Relaxed structures from a DFT study of CHCCHCCH adsorbed on Al/Co-terminated CoAl(110)

They can include metastable forms and reference structures, such as a clean host or a free molecule. Learned potentials proposed many of the starting structures, and made any amorphous part.

A slab (Al32C5Co32H3), relaxed in rev-vdW-DF2 with the first 32 atoms held:
72
Lattice="9.8332 0 0 -3.2777 9.2708 0 0 0 22.5" pbc="T T F"
Al 0 0 6
Co 2.458 0 6
Al 4.917 0 6
Co 7.375 0 6
Co -0.819 2.318 6
Al 1.639 2.318 6
Co 4.097 2.318 6
Al 6.555 2.318 6
Al -1.639 4.635 6
Co 0.819 4.635 6
Al 3.278 4.635 6
Co 5.736 4.635 6
Co -2.458 6.953 6
Al 0 6.953 6
Co 2.458 6.953 6
Al 4.917 6.953 6
Co 0.819 1.159 8.007
Al 3.278 1.159 8.007
Co 5.736 1.159 8.007
Al 8.194 1.159 8.007
Al 0 3.477 8.007
Co 2.458 3.477 8.007
Al 4.917 3.477 8.007
Co 7.375 3.477 8.007
Co -0.819 5.794 8.007
Al 1.639 5.794 8.007
Co 4.097 5.794 8.007
Al 6.555 5.794 8.007
Al -1.639 8.112 8.007
Co 0.819 8.112 8.007
Al 3.278 8.112 8.007
Co 5.736 8.112 8.007
Al 0.002 0.006 10.033
Co -0.814 2.307 10.031
Al 1.619 2.341 9.992
Co 4.111 2.338 9.993
Al 6.563 2.305 10.028
Co 0.809 4.643 10.011
Al 3.263 4.639 10.028
Co 5.727 4.623 9.995
Al 8.175 4.641 10.014
Al 4.929 6.937 10.014
Co -2.453 6.96 9.99
Al 0.005 6.957 10.033
Co 2.446 6.955 10.031
Co -0.828 9.259 9.989
Al 1.667 9.26 9.992
Co 4.107 9.263 10.011
Al 3.298 1.188 11.841
Co 7.337 3.464 11.95
Co -0.84 5.816 11.942
Co 4.097 5.755 11.95
Co 5.763 8.1 11.942
Co 5.718 1.055 12.051
Al 8.194 1.146 12.135
Co 0.88 1.254 12.056
Co 2.367 3.425 12.051
Al -0.104 3.545 12.102
Al 4.904 3.459 12.117
Al 1.627 5.789 12.135
Al 6.55 5.787 12.127
Al 3.377 8.037 12.102
Al -1.63 8.125 12.091
Co 0.889 8.201 12.056
C 4.071 0.174 13.531
C 2.085 1.579 13.53
C 1.225 2.662 13.54
C 2.102 8.995 13.54
C 3.201 1.051 14.227
H 0.71 3.046 14.433
H 2.635 8.638 14.433
H 3.594 1.606 15.089

A slab (Al32C5Co32H3), relaxed in rev-vdW-DF2 with the first 32 atoms held:
72
Lattice="9.8332 0 0 -3.2777 9.2708 0 0 0 22.5" pbc="T T F"
Al 0 0 6
Co 2.458 0 6
Al 4.917 0 6
Co 7.375 0 6
Co -0.819 2.318 6
Al 1.639 2.318 6
Co 4.097 2.318 6
Al 6.555 2.318 6
Al -1.639 4.635 6
Co 0.819 4.635 6
Al 3.278 4.635 6
Co 5.736 4.635 6
Co -2.458 6.953 6
Al 0 6.953 6
Co 2.458 6.953 6
Al 4.917 6.953 6
Co 0.819 1.159 8.007
Al 3.278 1.159 8.007
Co 5.736 1.159 8.007
Al 8.194 1.159 8.007
Al 0 3.477 8.007
Co 2.458 3.477 8.007
Al 4.917 3.477 8.007
Co 7.375 3.477 8.007
Co -0.819 5.794 8.007
Al 1.639 5.794 8.007
Co 4.097 5.794 8.007
Al 6.555 5.794 8.007
Al -1.639 8.112 8.007
Co 0.819 8.112 8.007
Al 3.278 8.112 8.007
Co 5.736 8.112 8.007
Co 2.459 0 10.008
Co 7.375 0 10.039
Al 1.625 2.305 9.991
Co 4.097 2.307 10.004
Al 6.541 2.3 9.999
Co 8.992 2.308 10.021
Al -1.616 4.626 10.009
Co 0.82 4.636 9.993
Al 3.256 4.646 10.009
Co 5.736 4.636 9.99
Co -2.457 6.964 10.004
Al 0.015 6.966 9.991
Co 2.481 6.963 10.022
Al 4.931 6.971 9.999
Al 4.913 0.008 10.053
Al -3.274 9.263 10.052
Co 2.383 3.422 11.915
Co -0.744 5.849 11.914
Co 0.854 1.19 11.958
Co 7.333 3.385 11.966
Al 4.759 3.546 11.994
Al 6.714 5.725 11.995
Co 4.14 5.886 11.967
Co 0.785 8.081 11.958
Al 8.28 1.093 12.142
Co 5.821 1.29 12.109
Al -0.034 3.49 12.118
Al 1.674 5.781 12.119
Co 5.653 7.981 12.108
Al 3.193 8.178 12.142
Al 3.309 1.141 12.156
Al -1.67 8.13 12.156
C 6.286 3.539 13.548
C 5.188 5.731 13.549
C 6.817 2.248 13.59
C 4.659 7.024 13.591
C 5.74 4.637 14.272
H 7.355 1.842 14.461
H 4.122 7.431 14.462
H 5.747 4.641 15.371
